Relaxed structures: P213 FeSi(110) on F-43m BP(110)

1 cell of FeSi(110) on 2 of BP(110), with [001] along [001]; the film is strained by +2.9% and +2.9% in the plane and −1.6% along its normal. The learned potential PET-MAD placed the film on the substrate, for up to three pairs of terminations. DFT then relaxed up to 6 Å on each side of the interface, with the rest of the substrate held and the rest of the film rigid, and the same atoms of each slab alone.

The interface (28 B, 32 Fe, 28 P and 32 Si atoms), relaxed in r2SCAN+rVV10:
120
Lattice="0 4.527 0 -6.4021 0 0 0 0 60.48" pbc="T T F"
P -3.201 1.087 7.254
P 0 1.087 7.254
B -4.801 2.029 7.725
B -1.599 2.029 7.725
B -3.201 0.004 8.972
B 0 0.004 8.972
P -4.801 3.427 8.995
P -1.6 3.427 8.995
P -6.401 1.128 10.593
P -3.2 1.128 10.593
B -4.801 2.262 10.606
B -1.599 2.262 10.606
B -3.201 0 12.199
B 0 0 12.199
P -4.802 3.395 12.199
P -1.601 3.395 12.199
P -3.201 1.132 13.8
P 0 1.132 13.8
B -4.802 2.264 13.8
B -1.601 2.264 13.8
B -3.201 0 15.4
B 0 0 15.4
P -4.802 3.395 15.4
P -1.601 3.395 15.4
P -3.201 1.132 17
P 0 1.132 17
B -4.802 2.264 17
B -1.601 2.264 17
B -3.201 0 18.601
B 0 0 18.601
P -4.802 3.395 18.601
P -1.601 3.395 18.601
P -3.201 1.132 20.202
P 0 1.132 20.202
B -4.802 2.264 20.202
B -1.601 2.264 20.202
B -3.201 0 21.802
B 0 0 21.802
P -4.802 3.395 21.802
P -1.601 3.395 21.802
P -3.213 1.136 23.395
P -0.007 1.13 23.412
B -4.813 2.266 23.413
B -1.608 2.262 23.393
B -0.014 0.003 25.024
P -4.821 3.399 25.026
P -1.618 3.4 24.984
B -3.224 4.526 24.981
P -3.243 1.14 26.564
P -0.009 1.145 26.636
B -1.626 2.233 26.558
B -4.834 2.275 26.646
P -1.612 3.492 28.018
B -3.291 4.481 28.096
B -0.052 0.032 28.23
P -4.896 3.374 28.325
Si -3.319 1.352 29.506
Fe -2.58 3.451 29.941
Si -0.735 2.161 30.036
Fe -0.196 0.074 30.498
Fe -4.955 2.435 30.526
Si -4.423 4.508 31.355
Fe -2.466 1.269 31.497
Si -1.713 3.679 32.01
Si -0.144 1.374 32.376
Si -3.952 2.232 32.946
Fe -5.835 3.54 32.922
Fe -3.371 0.06 33.639
Fe -1.759 2.319 33.799
Fe -5.698 1.271 34.465
Si -1.187 4.482 34.475
Si -4.963 3.669 35.026
Si -3.385 1.407 35.446
Si -0.756 2.207 36.005
Fe -2.628 3.535 36
Fe -0.156 0.062 36.705
Fe -4.982 2.326 36.833
Fe -2.513 1.27 37.534
Si -4.383 4.477 37.529
Si -1.762 3.669 38.088
Si -0.184 1.407 38.508
Si -3.957 2.207 39.067
Fe -5.829 3.535 39.062
Fe -3.357 0.062 39.766
Fe -1.781 2.326 39.895
Fe -5.714 1.27 40.595
Si -1.182 4.477 40.591
Si -4.963 3.669 41.149
Si -3.385 1.407 41.569
Si -0.756 2.207 42.128
Fe -2.628 3.535 42.123
Fe -0.156 0.062 42.828
Fe -4.982 2.326 42.956
Fe -2.513 1.27 43.657
Si -4.383 4.477 43.652
Si -1.762 3.669 44.211
Si -0.184 1.407 44.631
Si -3.957 2.207 45.19
Fe -5.829 3.535 45.185
Fe -3.357 0.062 45.89
Fe -1.781 2.326 46.018
Fe -5.714 1.27 46.719
Si -1.182 4.477 46.714
Si -4.963 3.669 47.273
Si -3.385 1.407 47.693
Si -0.759 2.213 48.241
Fe -2.634 3.537 48.24
Fe -0.17 0.056 48.912
Fe -4.976 2.321 49.063
Fe -2.522 1.287 49.785
Si -4.368 4.467 49.776
Si -1.798 3.653 50.331
Si -0.158 1.404 50.697
Fe -5.885 3.538 51.218
Si -3.911 2.226 51.469
Fe -3.395 0.02 51.968
Fe -1.69 2.3 52.111
Si -1.172 0.029 52.683
Fe -5.657 1.317 52.74
Si -5.1 3.598 53.303

The strained slab of P213 FeSi(110) alone (32 Fe and 32 Si atoms), relaxed in r2SCAN+rVV10:
64
Lattice="0 4.527 0 -6.4021 0 0 0 0 38.4" pbc="T T F"
Si -3.214 1.302 7.2
Si -0.849 2.339 7.826
Fe -2.8 3.572 7.817
Fe -0.352 0.091 8.432
Fe -5.02 2.333 8.566
Si -4.542 0.026 9.094
Fe -2.581 1.297 9.345
Si -1.894 3.686 9.855
Si -0.271 1.429 10.217
Si -4.085 2.237 10.779
Fe -5.942 3.579 10.764
Fe -3.486 0.082 11.492
Fe -1.879 2.342 11.65
Fe -5.815 1.304 12.317
Si -1.3 4.51 12.308
Si -5.076 3.697 12.87
Si -3.498 1.435 13.29
Si -0.869 2.235 13.849
Fe -2.741 3.563 13.844
Fe -0.269 0.09 14.549
Fe -5.095 2.354 14.677
Fe -2.626 1.298 15.378
Si -4.496 4.505 15.373
Si -1.875 3.697 15.932
Si -0.297 1.435 16.352
Si -4.07 2.235 16.911
Fe -5.942 3.563 16.906
Fe -3.47 0.09 17.61
Fe -1.894 2.354 17.738
Fe -5.827 1.298 18.439
Si -1.295 4.505 18.435
Si -5.076 3.697 18.993
Si -3.498 1.435 19.413
Si -0.869 2.235 19.972
Fe -2.741 3.563 19.967
Fe -0.269 0.09 20.672
Fe -5.095 2.354 20.8
Fe -2.626 1.298 21.501
Si -4.496 4.505 21.496
Si -1.875 3.697 22.055
Si -0.297 1.435 22.475
Si -4.07 2.235 23.034
Fe -5.942 3.563 23.029
Fe -3.47 0.09 23.734
Fe -1.894 2.354 23.862
Fe -5.827 1.298 24.563
Si -1.295 4.505 24.558
Si -5.076 3.697 25.117
Si -3.498 1.435 25.537
Si -0.873 2.241 26.085
Fe -2.747 3.565 26.084
Fe -0.283 0.084 26.756
Fe -5.089 2.349 26.907
Fe -2.635 1.315 27.629
Si -4.481 4.495 27.62
Si -1.911 3.681 28.175
Si -0.271 1.432 28.541
Fe -5.997 3.566 29.061
Si -4.024 2.254 29.313
Fe -3.508 0.048 29.812
Fe -1.803 2.328 29.955
Si -1.285 0.057 30.527
Fe -5.769 1.345 30.584
Si -5.213 3.626 31.147
